Relaxed structures from a DFT study of a single Mo adatom on Mo(110) with Ta in a quarter of its top layer

They can include metastable forms and reference structures, such as a clean host or a free molecule. Learned potentials proposed many of the starting structures, and made any amorphous part.

A clean slab (Mo60Ta4), relaxed in r2SCAN+rVV10 with the first 32 atoms held:
64
Lattice="10.8887 0 0 -3.6296 10.266 0 0 0 22.2" pbc="T T F"
Mo 0 0 2
Mo 2.722 0 2
Mo 5.444 0 2
Mo 8.166 0 2
Mo -0.907 2.567 2
Mo 1.815 2.567 2
Mo 4.537 2.567 2
Mo 7.259 2.567 2
Mo -1.815 5.133 2
Mo 0.907 5.133 2
Mo 3.63 5.133 2
Mo 6.352 5.133 2
Mo -2.722 7.699 2
Mo 0 7.699 2
Mo 2.722 7.699 2
Mo 5.444 7.699 2
Mo 0.907 1.283 4.223
Mo 3.63 1.283 4.223
Mo 6.352 1.283 4.223
Mo 9.074 1.283 4.223
Mo 0 3.85 4.223
Mo 2.722 3.85 4.223
Mo 5.444 3.85 4.223
Mo 8.166 3.85 4.223
Mo -0.907 6.416 4.223
Mo 1.815 6.416 4.223
Mo 4.537 6.416 4.223
Mo 7.259 6.416 4.223
Mo -1.815 8.983 4.223
Mo 0.907 8.983 4.223
Mo 3.63 8.983 4.223
Mo 6.352 8.983 4.223
Mo 1.817 2.569 6.436
Mo 7.261 2.569 6.436
Mo 3.628 5.13 6.436
Mo 9.072 5.13 6.436
Mo 0.002 7.702 6.436
Mo 5.446 7.702 6.436
Mo 1.813 10.263 6.436
Mo 7.257 10.263 6.436
Mo 2.712 0.007 6.463
Mo 8.156 0.007 6.463
Mo -0.897 2.559 6.463
Mo 4.547 2.559 6.463
Mo 0.897 5.14 6.463
Mo 6.341 5.14 6.463
Mo -2.712 7.692 6.463
Mo 2.733 7.692 6.463
Mo 3.63 1.283 8.595
Mo 9.074 1.283 8.595
Mo 0 3.85 8.595
Mo 2.722 3.85 8.601
Mo 5.444 3.85 8.595
Mo 8.166 3.85 8.601
Mo 1.815 6.416 8.595
Mo 7.259 6.416 8.595
Mo -1.815 8.983 8.595
Mo 0.907 8.983 8.601
Mo 3.63 8.983 8.595
Mo 6.352 8.983 8.601
Ta 0.907 1.283 8.671
Ta 6.352 1.283 8.671
Ta -0.907 6.416 8.671
Ta 4.537 6.416 8.671

A clean slab (Mo60Ta4), relaxed in PBEsol with the first 32 atoms held:
64
Lattice="10.8412 0 0 -3.6138 10.2212 0 0 0 22.1032" pbc="T T F"
Mo 0 0 1.991
Mo 2.71 0 1.991
Mo 5.421 0 1.991
Mo 8.131 0 1.991
Mo -0.903 2.555 1.991
Mo 1.807 2.555 1.991
Mo 4.517 2.555 1.991
Mo 7.228 2.555 1.991
Mo -1.807 5.111 1.991
Mo 0.903 5.111 1.991
Mo 3.614 5.111 1.991
Mo 6.324 5.111 1.991
Mo -2.71 7.666 1.991
Mo 0 7.666 1.991
Mo 2.71 7.666 1.991
Mo 5.421 7.666 1.991
Mo 0.903 1.278 4.204
Mo 3.614 1.278 4.204
Mo 6.324 1.278 4.204
Mo 9.034 1.278 4.204
Mo 0 3.833 4.204
Mo 2.71 3.833 4.204
Mo 5.421 3.833 4.204
Mo 8.131 3.833 4.204
Mo -0.903 6.388 4.204
Mo 1.807 6.388 4.204
Mo 4.517 6.388 4.204
Mo 7.228 6.388 4.204
Mo -1.807 8.944 4.204
Mo 0.903 8.944 4.204
Mo 3.614 8.944 4.204
Mo 6.324 8.944 4.204
Mo 2.7 0.007 6.43
Mo 8.12 0.007 6.43
Mo -0.893 2.548 6.43
Mo 4.528 2.548 6.43
Mo 1.808 2.557 6.405
Mo 7.229 2.557 6.405
Mo 0.893 5.118 6.43
Mo 3.612 5.109 6.405
Mo 6.314 5.118 6.43
Mo 9.033 5.109 6.405
Mo -2.7 7.659 6.43
Mo 0.001 7.668 6.405
Mo 2.721 7.659 6.43
Mo 5.422 7.668 6.405
Mo 1.805 10.219 6.405
Mo 7.226 10.219 6.405
Mo 3.614 1.278 8.549
Mo 9.034 1.278 8.549
Mo 0 3.833 8.549
Mo 5.421 3.833 8.549
Mo 1.807 6.388 8.549
Mo 7.228 6.388 8.549
Mo -1.807 8.944 8.549
Mo 3.614 8.944 8.549
Ta 0.903 1.278 8.629
Ta 6.324 1.278 8.629
Mo 2.71 3.833 8.553
Mo 8.131 3.833 8.553
Ta -0.903 6.388 8.629
Ta 4.517 6.388 8.629
Mo 0.903 8.944 8.553
Mo 6.324 8.944 8.553

A clean slab (Mo60Ta4), relaxed in RPBE with the first 32 atoms held:
64
Lattice="10.9981 0 0 -3.666 10.3691 0 0 0 22.4231" pbc="T T F"
Mo 0 0 2.02
Mo 2.749 0 2.02
Mo 5.499 0 2.02
Mo 8.249 0 2.02
Mo -0.916 2.592 2.02
Mo 1.833 2.592 2.02
Mo 4.583 2.592 2.02
Mo 7.332 2.592 2.02
Mo -1.833 5.185 2.02
Mo 0.916 5.185 2.02
Mo 3.666 5.185 2.02
Mo 6.416 5.185 2.02
Mo -2.749 7.777 2.02
Mo 0 7.777 2.02
Mo 2.75 7.777 2.02
Mo 5.499 7.777 2.02
Mo 0.916 1.296 4.265
Mo 3.666 1.296 4.265
Mo 6.416 1.296 4.265
Mo 9.165 1.296 4.265
Mo 0 3.888 4.265
Mo 2.749 3.888 4.265
Mo 5.499 3.888 4.265
Mo 8.249 3.888 4.265
Mo -0.916 6.481 4.265
Mo 1.833 6.481 4.265
Mo 4.582 6.481 4.265
Mo 7.332 6.481 4.265
Mo -1.833 9.073 4.265
Mo 0.916 9.073 4.265
Mo 3.666 9.073 4.265
Mo 6.416 9.073 4.265
Mo 2.738 0.008 6.529
Mo 8.237 0.008 6.529
Mo -0.905 2.584 6.529
Mo 1.835 2.595 6.5
Mo 4.594 2.584 6.529
Mo 7.334 2.595 6.5
Mo 0.905 5.193 6.529
Mo 3.664 5.182 6.5
Mo 6.404 5.193 6.529
Mo 9.163 5.182 6.5
Mo -2.738 7.769 6.529
Mo 0.002 7.779 6.5
Mo 2.761 7.769 6.529
Mo 5.501 7.779 6.5
Mo 1.831 10.367 6.5
Mo 7.33 10.367 6.5
Mo 3.666 1.296 8.674
Mo 9.165 1.296 8.674
Mo 0 3.888 8.674
Mo 2.749 3.888 8.679
Mo 5.499 3.888 8.674
Mo 8.249 3.888 8.679
Mo 1.833 6.481 8.674
Mo 7.332 6.481 8.674
Mo -1.833 9.073 8.674
Mo 0.916 9.073 8.679
Mo 3.666 9.073 8.674
Mo 6.416 9.073 8.679
Ta 0.916 1.296 8.755
Ta 6.416 1.296 8.755
Ta -0.916 6.481 8.755
Ta 4.582 6.481 8.755
